Relaxed structures from a DFT study of Ge on C's site at the quadruple Shockley stacking fault (4,4) on (0001) in SiC (P63mc); 4H polytype

They can include metastable forms, forms that only their symmetry keeps from distorting, and reference structures, such as a clean host or a free molecule. Many lattices were held, and may come from another functional. Learned potentials proposed many of the starting structures, and made any amorphous part.

A periodic cell with the fault and a point defect at one site (143 C, 1 Ge and 144 Si atoms), relaxed in r2SCAN:
288
Lattice="9.2277 -5.3276 0 0 10.6552 0 0 0 30.1986" pbc="T T T"
Si 4.615 -2.665 0.01
Si 7.69 -2.665 0.01
Si 0 -0.001 0.011
Si 3.077 -0.001 0.011
Si 6.153 -0.001 0.011
Si 1.539 2.663 0.011
Si 4.615 2.663 0.011
Si 7.69 2.663 0.01
Si 0.001 5.327 0.01
Si 3.077 5.327 0.011
Si 6.152 5.327 0.01
Si 1.539 7.99 0.01
C 4.614 -2.665 1.9
C 7.69 -2.665 1.9
C 0.001 -0.001 1.9
C 3.077 -0.001 1.9
C 6.153 -0.001 1.9
C 1.539 2.663 1.9
C 4.615 2.663 1.9
C 7.69 2.663 1.9
C 0.001 5.327 1.9
C 3.077 5.327 1.9
C 6.152 5.327 1.9
C 1.539 7.99 1.9
Si 6.152 -3.553 2.522
Si 1.538 -0.889 2.522
Si 4.615 -0.889 2.522
Si 7.69 -0.889 2.522
Si 0 1.775 2.522
Si 3.077 1.775 2.522
Si 6.153 1.775 2.522
Si 1.539 4.439 2.522
Si 4.614 4.439 2.522
Si 7.69 4.439 2.522
Si 0.001 7.103 2.522
Si 3.077 7.103 2.522
C 6.153 -3.553 4.405
C 1.538 -0.889 4.405
C 4.615 -0.889 4.405
C 7.691 -0.889 4.405
C 0 1.775 4.405
C 3.077 1.775 4.405
C 6.153 1.775 4.405
C 1.539 4.439 4.405
C 4.614 4.439 4.405
C 7.69 4.439 4.406
C 0.001 7.103 4.405
C 3.077 7.103 4.406
Si 7.69 -4.441 5.035
Si 3.077 -1.776 5.034
Si 6.153 -1.777 5.035
Si 1.538 0.887 5.035
Si 4.615 0.887 5.035
Si 7.691 0.887 5.035
Si 0.001 3.551 5.034
Si 3.077 3.551 5.035
Si 6.152 3.551 5.034
Si 1.538 6.215 5.036
Si 4.615 6.215 5.036
Si 0 8.878 5.036
C 3.077 -1.775 6.922
C 6.154 -1.777 6.925
C 1.538 0.887 6.924
C 4.615 0.887 6.924
C 7.692 0.886 6.925
C 0.002 3.55 6.922
C 3.077 3.551 6.924
C 6.151 3.55 6.922
C 1.539 6.216 6.925
C 4.615 6.216 6.925
C 7.689 6.214 6.925
C -0.001 8.878 6.925
Si 4.615 -0.889 7.546
Si 7.694 -0.891 7.546
Si 0 1.775 7.546
Si 3.077 1.775 7.546
Si 6.153 1.775 7.546
Si 1.539 4.44 7.546
Si 4.615 4.44 7.546
Si 7.687 4.437 7.546
Si 3.077 7.106 7.546
Si 1.538 9.766 7.546
Si 6.153 -3.553 7.551
Si 0.001 7.103 7.551
C 6.152 -3.552 9.438
C 4.617 -0.889 9.429
C 7.697 -0.892 9.429
C -0.001 1.773 9.429
C 3.076 1.775 9.429
C 6.154 1.773 9.429
C 1.539 4.441 9.429
C 4.614 4.441 9.429
C 7.684 4.435 9.429
C 0.001 7.103 9.438
C 3.077 7.111 9.429
C 1.536 9.766 9.429
Si 6.161 -0.006 10.047
Si 3.077 5.337 10.047
Si 9.219 5.322 10.047
Si 4.615 -2.662 10.062
Si 7.693 -2.666 10.062
Si 3.077 -0.003 10.051
Si 1.537 2.664 10.051
Si 4.616 2.664 10.051
Si 7.688 2.662 10.062
Si 0.003 5.326 10.062
Si 6.15 5.326 10.062
Si 1.538 7.994 10.062
C 3.076 -0.002 11.934
C 6.171 -0.011 11.923
C 1.537 2.664 11.934
C 4.616 2.664 11.934
C 3.076 5.348 11.923
C 9.21 5.317 11.923
C 4.615 -2.659 11.951
C 7.694 -2.668 11.951
C 7.686 2.66 11.951
C 0.005 5.325 11.951
C 6.147 5.325 11.951
C 1.538 7.996 11.951
Si 1.514 0.874 12.53
Si 4.638 0.874 12.53
Si 3.076 3.579 12.53
Si 3.076 -1.771 12.579
Si 6.158 -1.778 12.574
Si 7.695 0.883 12.574
Si 0.005 3.549 12.579
Si 6.148 3.549 12.579
Si 9.222 3.55 12.574
Si 1.54 6.221 12.574
Si 4.613 6.221 12.574
Si 7.686 6.211 12.574
C 1.5 0.865 14.393
C 4.653 0.865 14.393
C 3.076 3.596 14.393
C 3.076 -1.768 14.474
C 6.16 -1.778 14.463
C 7.696 0.882 14.463
C 0.007 3.547 14.474
C 6.145 3.547 14.474
C 9.22 3.55 14.463
C 1.541 6.223 14.463
C 4.612 6.223 14.463
C 7.685 6.209 14.463
Si 3.076 1.775 14.822
Si 6.152 -3.552 15.099
Si 9.222 -3.562 15.096
Si 4.626 -0.888 15.096
Si 7.696 -0.892 15.103
Si 6.158 1.766 15.096
Si 1.544 4.449 15.096
Si 4.608 4.449 15.096
Si 7.684 4.436 15.103
Si 0 7.103 15.099
Si 3.076 7.11 15.103
Si 1.527 9.767 15.096
C 6.152 -3.552 16.996
C 9.152 -3.562 17
C 4.66 -0.948 17
C 7.701 -0.895 17.001
Ge 3.076 1.776 16.999
C 6.228 1.766 17
C 7.679 4.433 17.001
C 1.509 4.51 17
C 4.643 4.51 17
C 0 7.103 16.996
C 3.076 7.116 17.001
C 1.492 9.706 17
Si 3.076 -1.768 17.628
Si 6.183 -1.806 17.629
Si 7.732 0.876 17.629
Si 0.007 3.548 17.628
Si 6.145 3.548 17.628
Si 9.196 3.521 17.629
Si 7.648 6.203 17.629
Si 1.528 6.258 17.629
Si 4.625 6.258 17.629
Si 1.316 0.759 17.729
Si 4.836 0.76 17.729
Si 3.076 3.808 17.729
C 3.076 -1.77 19.518
C 6.164 -1.781 19.525
C 7.7 0.88 19.525
C 0.005 3.549 19.518
C 6.147 3.549 19.518
C 9.216 3.547 19.525
C 1.54 6.228 19.525
C 4.612 6.228 19.525
C 7.68 6.207 19.525
C 1.496 0.863 19.592
C 4.656 0.864 19.591
C 3.076 3.6 19.592
Si 4.618 -2.656 20.152
Si 7.696 -2.671 20.152
Si 3.076 -0.005 20.161
Si 6.182 -0.017 20.193
Si 1.534 2.666 20.161
Si 4.618 2.666 20.161
Si 7.684 2.656 20.152
Si 0.01 5.327 20.152
Si 6.143 5.327 20.152
Si 9.198 5.31 20.193
Si 3.076 5.361 20.193
Si 1.534 8 20.152
C 4.615 -2.659 22.04
C 7.694 -2.667 22.04
C 3.076 -0.001 22.047
C 1.538 2.664 22.047
C 4.615 2.664 22.047
C 7.686 2.66 22.04
C 0.005 5.326 22.04
C 6.147 5.325 22.04
C 1.538 7.997 22.04
C 6.168 -0.01 22.067
C 3.076 5.346 22.067
C 9.212 5.318 22.067
Si 6.152 -3.552 22.664
Si 4.617 -0.888 22.673
Si 7.701 -0.894 22.678
Si -0.001 1.773 22.673
Si 3.076 1.776 22.669
Si 6.153 1.773 22.673
Si 1.54 4.442 22.673
Si 4.612 4.442 22.673
Si 7.679 4.433 22.678
Si 0.001 7.103 22.664
Si 3.076 7.116 22.678
Si 1.535 9.768 22.673
C 6.152 -3.552 24.55
C 1.538 -0.888 24.556
C 4.615 -0.888 24.556
C 7.696 -0.892 24.559
C 0 1.775 24.556
C 3.076 1.776 24.554
C 6.153 1.775 24.556
C 1.539 4.44 24.557
C 4.614 4.44 24.556
C 7.684 4.436 24.559
C 0.001 7.103 24.55
C 3.077 7.11 24.559
Si 3.077 -1.773 25.188
Si 6.154 -1.777 25.184
Si 1.538 0.888 25.185
Si 4.614 0.888 25.184
Si 7.692 0.887 25.184
Si 0.003 3.55 25.189
Si 6.15 3.55 25.189
Si 3.076 3.552 25.184
Si 1.539 6.217 25.184
Si 4.614 6.217 25.184
Si 7.689 6.214 25.184
Si -0.001 8.879 25.184
C 7.69 -4.44 27.073
C 3.077 -1.775 27.076
C 6.153 -1.777 27.073
C 1.539 0.887 27.074
C 4.615 0.887 27.074
C 7.691 0.887 27.073
C 0.002 3.55 27.076
C 3.077 3.551 27.074
C 6.151 3.55 27.076
C 1.539 6.215 27.073
C 4.615 6.215 27.073
C 0 8.879 27.073
Si 6.153 -3.552 27.696
Si 1.538 -0.888 27.697
Si 4.615 -0.888 27.697
Si 7.691 -0.889 27.696
Si 0.001 1.775 27.697
Si 3.077 1.775 27.696
Si 6.152 1.775 27.697
Si 1.539 4.439 27.697
Si 4.614 4.439 27.697
Si 7.69 4.439 27.696
Si 0.001 7.103 27.696
Si 3.077 7.103 27.696
C 6.152 -3.553 29.579
C 1.538 -0.889 29.58
C 4.615 -0.889 29.58
C 7.691 -0.889 29.579
C 0.001 1.775 29.58
C 3.077 1.775 29.58
C 6.153 1.775 29.58
C 1.539 4.439 29.58
C 4.614 4.439 29.58
C 7.69 4.439 29.579
C 0.001 7.103 29.579
C 3.077 7.103 29.579

A periodic cell with the fault and a point defect at one site (143 C, 1 Ge and 144 Si atoms), relaxed in r2SCAN:
288
Lattice="9.2277 -5.3276 0 0 10.6552 0 0 0 30.1986" pbc="T T T"
Si 4.614 -2.664 0.005
Si 7.69 -2.664 0.005
Si 0 0 0.005
Si 3.076 0 0.005
Si 6.152 0 0.005
Si 1.538 2.664 0.005
Si 4.614 2.664 0.005
Si 7.69 2.664 0.005
Si 0 5.328 0.005
Si 3.076 5.328 0.005
Si 6.152 5.328 0.005
Si 1.538 7.991 0.005
C 4.614 -2.664 1.894
C 7.69 -2.664 1.895
C 0 0 1.895
C 3.077 0 1.895
C 6.152 0 1.894
C 1.538 2.664 1.895
C 4.614 2.664 1.895
C 7.69 2.664 1.894
C 0.001 5.328 1.894
C 3.076 5.327 1.894
C 6.152 5.327 1.894
C 1.538 7.991 1.895
Si 6.152 -3.552 2.517
Si 1.538 -0.888 2.517
Si 4.615 -0.888 2.517
Si 7.69 -0.888 2.517
Si 0 1.776 2.517
Si 3.076 1.776 2.517
Si 6.153 1.775 2.517
Si 1.538 4.44 2.517
Si 4.614 4.44 2.517
Si 7.69 4.439 2.517
Si 0 7.103 2.517
Si 3.077 7.103 2.517
C 1.538 -0.889 4.401
C 4.615 -0.889 4.401
C 7.69 -0.887 4.4
C 0 1.776 4.401
C 3.076 1.776 4.401
C 6.153 1.775 4.4
C 1.538 4.441 4.401
C 4.614 4.44 4.4
C 7.689 4.439 4.401
C -0.001 7.103 4.4
C 3.077 7.103 4.4
C 6.152 7.102 4.4
Si 7.689 -4.44 5.029
Si 3.077 -1.777 5.029
Si 6.155 -1.778 5.029
Si 1.538 0.888 5.03
Si 4.615 0.887 5.029
Si 7.69 0.888 5.033
Si 6.149 3.55 5.029
Si 0 3.552 5.029
Si 3.076 3.552 5.029
Si 1.538 6.218 5.029
Si 4.614 6.215 5.033
Si 0 8.878 5.029
C 3.078 -1.777 6.918
C 6.159 -1.78 6.917
C 1.538 0.887 6.919
C 4.615 0.885 6.919
C 7.69 0.887 6.925
C 6.145 3.547 6.917
C 0.001 3.553 6.918
C 3.075 3.553 6.918
C 9.225 3.551 6.918
C 1.538 6.223 6.917
C 4.614 6.215 6.925
C 7.688 6.213 6.918
Si 9.226 -3.551 7.539
Si 4.623 -0.894 7.533
Si 7.692 -0.889 7.548
Si 3.078 1.776 7.539
Si 6.15 1.773 7.548
Si 1.538 4.449 7.533
Si 4.612 4.438 7.548
Si 7.681 4.434 7.533
Si 0 7.105 7.548
Si 3.077 7.105 7.548
Si 6.154 7.101 7.548
Si 1.538 9.764 7.539
C 9.226 -3.552 9.422
C 4.632 -0.9 9.409
C 7.694 -0.89 9.436
C 3.078 1.776 9.422
C 6.149 1.771 9.436
C 9.226 1.779 9.436
C 4.61 4.438 9.436
C 7.671 4.428 9.409
C 1.538 4.46 9.409
C 3.077 7.106 9.436
C 6.155 7.099 9.436
C 1.538 9.764 9.422
Si 3.101 -0.016 10.018
Si 1.538 2.692 10.018
Si 9.202 5.312 10.018
Si 4.619 -2.666 10.061
Si 7.691 -2.666 10.063
Si 6.155 -0.005 10.061
Si 4.612 2.662 10.063
Si 7.685 2.661 10.061
Si 0.002 5.331 10.061
Si 3.075 5.332 10.061
Si 6.148 5.323 10.061
Si 1.538 7.992 10.063
C 3.117 -0.025 11.883
C 1.538 2.71 11.883
C 9.187 5.303 11.883
C 4.618 -2.666 11.951
C 7.69 -2.665 11.956
C 6.155 -0.004 11.952
C 4.614 2.663 11.957
C 7.685 2.662 11.951
C 0.001 5.331 11.952
C 3.075 5.331 11.952
C 6.149 5.323 11.951
C 1.538 7.99 11.957
Si 1.538 0.887 12.296
Si 6.15 -1.776 12.588
Si 9.223 -1.771 12.58
Si 4.621 0.888 12.58
Si 7.69 0.887 12.58
Si 9.225 3.544 12.58
Si 3.081 3.556 12.58
Si 6.153 3.552 12.588
Si 1.538 6.213 12.588
Si 4.614 6.215 12.58
Si 7.683 6.216 12.58
Si 3.078 8.872 12.58
C 6.144 -1.773 14.481
C 9.188 -1.711 14.478
Ge 1.538 0.887 14.458
C 4.69 0.888 14.478
C 7.69 0.887 14.468
C 9.191 3.484 14.478
C 3.116 3.616 14.478
C 6.159 3.555 14.481
C 1.538 6.206 14.481
C 4.614 6.214 14.468
C 7.614 6.216 14.478
C 3.113 8.811 14.478
Si 4.612 -0.888 15.121
Si 7.664 -0.855 15.11
Si 9.212 1.735 15.11
Si 6.194 1.781 15.11
Si 1.538 4.437 15.121
Si 7.691 4.44 15.121
Si 4.64 4.472 15.11
Si 3.092 7.063 15.11
Si 6.11 7.109 15.11
Si 9.007 -3.425 15.201
Si 3.297 1.902 15.201
Si 1.538 9.511 15.201
C 4.607 -0.885 17.019
C 7.682 -0.881 17.011
C 6.163 1.779 17.011
C 9.226 1.764 17.011
C 1.538 4.431 17.019
C 4.623 4.446 17.011
C 7.697 4.443 17.019
C 3.078 7.092 17.01
C 6.142 7.106 17.01
C 9.186 -3.528 17.069
C 3.119 1.8 17.069
C 1.538 9.718 17.069
Si 6.148 -1.774 17.639
Si 1.538 0.887 17.615
Si 7.69 0.887 17.644
Si 6.157 3.553 17.639
Si 1.538 6.21 17.639
Si 4.614 6.215 17.644
Si 9.217 -1.76 17.664
Si 4.634 0.888 17.664
Si 9.219 3.533 17.663
Si 3.087 3.568 17.664
Si 7.67 6.216 17.663
Si 3.085 8.86 17.663
C 6.153 -1.777 19.528
C 9.227 -1.767 19.542
C 1.538 0.887 19.514
C 4.623 0.884 19.542
C 7.69 0.887 19.531
C 9.221 3.545 19.542
C 3.078 3.561 19.542
C 6.151 3.55 19.528
C 1.538 6.216 19.528
C 4.614 6.215 19.531
C 7.681 6.211 19.542
C 3.084 8.873 19.542
Si 4.619 -2.667 20.162
Si 7.689 -2.664 20.159
Si 0 -0.001 20.152
Si 3.077 -0.001 20.152
Si 6.157 -0.004 20.162
Si 1.538 2.664 20.152
Si 4.615 2.664 20.159
Si 7.685 2.661 20.162
Si 0.001 5.332 20.162
Si 3.076 5.332 20.162
Si 6.148 5.324 20.162
Si 1.539 7.99 20.159
C 4.617 -2.666 22.045
C 7.69 -2.664 22.043
C 0.001 0 22.039
C 3.076 0 22.039
C 6.155 -0.002 22.045
C 1.538 2.663 22.039
C 4.615 2.663 22.043
C 7.688 2.662 22.045
C 0.001 5.33 22.045
C 3.076 5.33 22.045
C 6.15 5.325 22.045
C 1.539 7.991 22.043
Si 6.153 -3.553 22.668
Si 1.539 -0.888 22.665
Si 4.615 -0.889 22.665
Si 7.692 -0.889 22.669
Si 0.001 1.775 22.665
Si 3.076 1.775 22.665
Si 6.152 1.774 22.669
Si 1.538 4.44 22.665
Si 4.613 4.439 22.669
Si 7.69 4.439 22.665
Si 0 7.104 22.668
Si 3.077 7.104 22.669
C 1.539 -0.888 24.549
C 4.614 -0.888 24.549
C 0.001 1.776 24.549
C 3.077 1.776 24.549
C 1.539 4.439 24.549
C 7.691 4.44 24.549
C 6.153 -3.552 24.551
C 7.691 -0.888 24.552
C 6.152 1.776 24.552
C 4.614 4.439 24.551
C 0.001 7.104 24.551
C 3.077 7.104 24.552
Si 7.691 -4.44 25.179
Si 3.076 -1.775 25.179
Si 6.152 -1.776 25.179
Si 1.539 0.888 25.178
Si 4.614 0.888 25.179
Si 7.691 0.888 25.18
Si 0.001 3.551 25.179
Si 3.076 3.552 25.179
Si 6.153 3.552 25.179
Si 1.539 6.215 25.179
Si 4.615 6.216 25.18
Si 0.001 8.88 25.179
C 7.691 -4.439 27.069
C 3.076 -1.775 27.069
C 6.152 -1.775 27.068
C 1.539 0.888 27.068
C 4.614 0.888 27.069
C 7.69 0.888 27.069
C 0.001 3.552 27.069
C 3.076 3.552 27.069
C 6.153 3.552 27.068
C 1.539 6.215 27.068
C 4.614 6.216 27.069
C 0.001 8.88 27.069
Si 6.153 -3.551 27.691
Si 1.539 -0.887 27.691
Si 4.614 -0.887 27.691
Si 7.69 -0.888 27.691
Si 0.001 1.776 27.691
Si 3.076 1.776 27.691
Si 6.152 1.776 27.691
Si 1.539 4.44 27.691
Si 4.614 4.44 27.691
Si 7.691 4.44 27.691
Si 0.001 7.104 27.691
Si 3.076 7.104 27.691
C 6.152 -3.552 29.574
C 1.538 -0.888 29.574
C 4.614 -0.888 29.574
C 7.69 -0.888 29.574
C 0 1.776 29.574
C 3.076 1.776 29.574
C 6.152 1.776 29.574
C 1.538 4.44 29.574
C 4.614 4.44 29.574
C 7.69 4.44 29.574
C 0.001 7.104 29.574
C 3.076 7.104 29.574

A periodic cell with the fault and a point defect at one site (143 C, 1 Ge and 144 Si atoms), relaxed in r2SCAN:
288
Lattice="9.2277 -5.3276 0 0 10.6552 0 0 0 30.1986" pbc="T T T"
Si 4.614 -2.665 0.016
Si 7.69 -2.665 0.015
Si 3.076 -0.001 0.015
Si 6.152 -0.002 0.016
Si 1.538 2.663 0.015
Si 4.614 2.663 0.015
Si 7.689 2.663 0.016
Si 0 5.327 0.016
Si 3.076 5.327 0.017
Si 6.152 5.326 0.016
Si 1.538 7.991 0.015
Si 0 10.654 0.015
C 4.614 -2.665 1.906
C 7.69 -2.665 1.905
C 3.076 -0.001 1.905
C 6.152 -0.001 1.906
C 1.538 2.663 1.905
C 4.614 2.663 1.905
C 7.689 2.663 1.906
C 0 5.327 1.906
C 3.076 5.327 1.906
C 6.152 5.327 1.906
C 1.538 7.991 1.905
C 0 10.654 1.905
Si 6.152 -3.553 2.528
Si 1.538 -0.889 2.527
Si 4.614 -0.889 2.528
Si 7.69 -0.889 2.528
Si 0 1.775 2.527
Si 3.076 1.775 2.527
Si 6.152 1.775 2.528
Si 1.538 4.439 2.528
Si 4.614 4.439 2.528
Si 7.69 4.439 2.528
Si 0 7.103 2.527
Si 3.076 7.103 2.528
C 6.152 -3.552 4.411
C 1.538 -0.888 4.41
C 4.614 -0.889 4.411
C 7.69 -0.889 4.411
C 0 1.775 4.41
C 3.076 1.775 4.41
C 6.152 1.775 4.411
C 1.538 4.439 4.411
C 4.614 4.439 4.411
C 7.69 4.439 4.411
C 0 7.103 4.411
C 3.076 7.103 4.411
Si 7.69 -4.44 5.04
Si 3.076 -1.776 5.04
Si 6.152 -1.776 5.04
Si 1.538 0.887 5.04
Si 4.614 0.887 5.04
Si 7.69 0.887 5.04
Si 0 3.551 5.04
Si 3.076 3.551 5.04
Si 6.152 3.551 5.04
Si 1.538 6.215 5.04
Si 4.614 6.215 5.04
Si 0 8.879 5.04
C 7.69 -4.44 6.929
C 3.076 -1.776 6.929
C 6.152 -1.776 6.93
C 1.538 0.887 6.93
C 4.614 0.887 6.93
C 7.69 0.887 6.93
C 0 3.551 6.93
C 3.076 3.551 6.93
C 6.152 3.551 6.93
C 1.538 6.215 6.93
C 4.614 6.215 6.929
C 0 8.879 6.929
Si 6.152 -3.552 7.552
Si 1.538 -0.888 7.552
Si 4.614 -0.889 7.553
Si 7.69 -0.889 7.552
Si 0 1.775 7.552
Si 3.076 1.775 7.552
Si 6.151 1.775 7.552
Si 1.538 4.439 7.553
Si 4.613 4.439 7.552
Si 7.69 4.439 7.553
Si 0 7.103 7.552
Si 3.076 7.103 7.552
C 6.153 -3.553 9.436
C 1.538 -0.889 9.437
C 4.615 -0.889 9.437
C 7.691 -0.888 9.436
C 0 1.776 9.437
C 3.076 1.775 9.437
C 6.152 1.775 9.436
C 1.538 4.44 9.437
C 4.613 4.439 9.436
C 7.69 4.439 9.437
C 0 7.104 9.436
C 3.077 7.104 9.436
Si 4.616 -2.665 10.061
Si 7.69 -2.664 10.061
Si 0 -0.001 10.061
Si 3.076 -0.001 10.061
Si 6.154 -0.001 10.061
Si 1.538 2.663 10.061
Si 4.614 2.663 10.061
Si 7.689 2.663 10.061
Si 0.001 5.329 10.061
Si 3.076 5.329 10.061
Si 6.151 5.326 10.061
Si 1.538 7.991 10.061
C 4.618 -2.666 11.945
C 7.691 -2.664 11.947
C 3.078 -0.001 11.946
C 6.156 -0.003 11.945
C 1.539 2.665 11.946
C 4.615 2.663 11.947
C 7.687 2.661 11.945
C 0.001 5.331 11.945
C 3.077 5.331 11.945
C 6.149 5.325 11.945
C 1.539 7.991 11.947
C 0 10.654 11.946
Si 3.082 -1.78 12.566
Si 6.154 -1.777 12.574
Si 1.539 0.887 12.569
Si 4.62 0.884 12.566
Si 7.691 0.887 12.574
Si 9.223 3.548 12.566
Si 0.001 3.557 12.566
Si 3.077 3.557 12.565
Si 6.151 3.551 12.574
Si 1.539 6.216 12.574
Si 4.615 6.215 12.574
Si 7.685 6.212 12.566
C 4.626 0.882 14.445
C 9.218 3.544 14.445
C 0 3.564 14.445
C 3.078 3.564 14.445
C 7.679 6.21 14.445
C 3.087 8.871 14.445
C 6.154 -1.777 14.463
C 1.539 0.887 14.458
C 7.691 0.887 14.462
C 6.152 3.55 14.463
C 1.539 6.216 14.463
C 4.615 6.215 14.462
Si 9.203 -3.537 15.051
Si 4.616 -0.889 15.091
Si 7.689 -0.886 15.094
Si 3.103 1.79 15.051
Si 6.156 1.775 15.094
Si 1.539 4.44 15.091
Si 4.616 4.441 15.094
Si 7.69 4.438 15.091
Si 0 7.1 15.094
Si 3.078 7.1 15.094
Si 6.15 7.103 15.094
Si 1.539 9.736 15.052
C 9.189 -3.53 16.924
C 3.117 1.798 16.924
C 1.539 9.72 16.924
C 4.616 -0.89 16.989
C 7.689 -0.886 16.989
C 6.156 1.775 16.989
C 1.539 4.44 16.989
C 4.617 4.442 16.989
C 7.69 4.438 16.989
C 0 7.099 16.989
C 3.078 7.099 16.989
C 6.15 7.103 16.989
Si 1.539 0.887 17.334
Si 6.155 -1.778 17.62
Si 4.621 0.884 17.615
Si 7.691 0.887 17.62
Si 6.15 3.549 17.62
Si 9.223 3.546 17.615
Si 0 3.558 17.615
Si 3.078 3.558 17.615
Si 1.539 6.217 17.62
Si 4.615 6.215 17.62
Si 7.684 6.212 17.615
Si 3.083 8.874 17.615
C 6.16 -1.781 19.512
C 9.194 -1.71 19.513
Ge 1.539 0.887 19.502
C 4.691 0.883 19.513
C 7.691 0.887 19.51
C 6.146 3.546 19.512
C 9.188 3.486 19.513
C 3.112 3.618 19.513
C 1.539 6.222 19.512
C 4.615 6.214 19.509
C 7.615 6.211 19.513
C 3.118 8.814 19.513
Si 7.692 -2.666 20.145
Si 6.194 -0.011 20.143
Si 9.216 0.038 20.143
Si 7.663 2.632 20.143
Si 4.614 2.662 20.145
Si 6.112 5.317 20.143
Si 3.089 5.366 20.143
Si 1.539 7.991 20.145
Si 4.643 7.96 20.143
Si 3.298 -0.129 20.237
Si 1.539 2.917 20.237
Si 9.008 5.199 20.237
C 4.626 -2.669 22.039
C 7.694 -2.667 22.034
C 6.162 -0.009 22.039
C 4.611 2.66 22.034
C 7.68 2.658 22.039
C 0.003 5.338 22.039
C 3.075 5.338 22.039
C 6.144 5.319 22.039
C 1.539 7.994 22.034
C 3.119 -0.026 22.103
C 1.539 2.711 22.103
C 9.187 5.302 22.103
Si 9.225 -3.551 22.672
Si 4.643 -0.906 22.705
Si 7.699 -0.89 22.666
Si 3.081 1.777 22.672
Si 6.148 1.767 22.666
Si 9.225 1.782 22.666
Si 4.606 4.438 22.666
Si 7.662 4.422 22.705
Si 1.539 4.471 22.705
Si 3.081 7.11 22.666
Si 6.157 7.095 22.666
Si 1.539 9.761 22.672
C 4.631 -0.899 24.579
C 7.695 -0.891 24.554
C 0 1.775 24.559
C 3.077 1.775 24.559
C 6.149 1.771 24.554
C 4.61 4.437 24.554
C 7.674 4.429 24.579
C 1.539 4.457 24.579
C 0 7.106 24.554
C 3.078 7.106 24.554
C 6.156 7.099 24.554
C 1.539 9.765 24.559
Si 3.08 -1.777 25.19
Si 6.163 -1.784 25.196
Si 1.539 0.886 25.186
Si 4.616 0.883 25.19
Si 7.691 0.886 25.184
Si 6.142 3.544 25.196
Si 0.003 3.553 25.19
Si 3.075 3.553 25.19
Si 9.225 3.551 25.19
Si 1.539 6.226 25.196
Si 4.615 6.214 25.184
Si 7.689 6.211 25.19
C 3.077 -1.777 27.08
C 6.158 -1.781 27.083
C 1.538 0.886 27.077
C 4.615 0.885 27.08
C 7.69 0.886 27.076
C 6.147 3.547 27.083
C 0.001 3.551 27.08
C 3.076 3.55 27.08
C 1.539 6.22 27.083
C 4.614 6.214 27.076
C 7.69 6.213 27.08
C 0 8.878 27.08
Si 1.538 -0.889 27.701
Si 4.616 -0.891 27.701
Si 7.692 -0.889 27.703
Si 0.001 1.774 27.701
Si 3.076 1.774 27.701
Si 6.152 1.772 27.703
Si 1.539 4.441 27.701
Si 4.612 4.438 27.703
Si 7.688 4.437 27.701
Si -0.001 7.104 27.703
Si 3.078 7.104 27.703
Si 6.153 7.1 27.703
C 1.538 -0.889 29.584
C 4.615 -0.889 29.584
C 7.691 -0.888 29.586
C 0 1.775 29.584
C 3.076 1.775 29.584
C 6.152 1.774 29.586
C 1.538 4.439 29.584
C 4.613 4.439 29.586
C 7.689 4.438 29.584
C -0.001 7.103 29.586
C 3.077 7.103 29.586
C 6.152 7.101 29.586
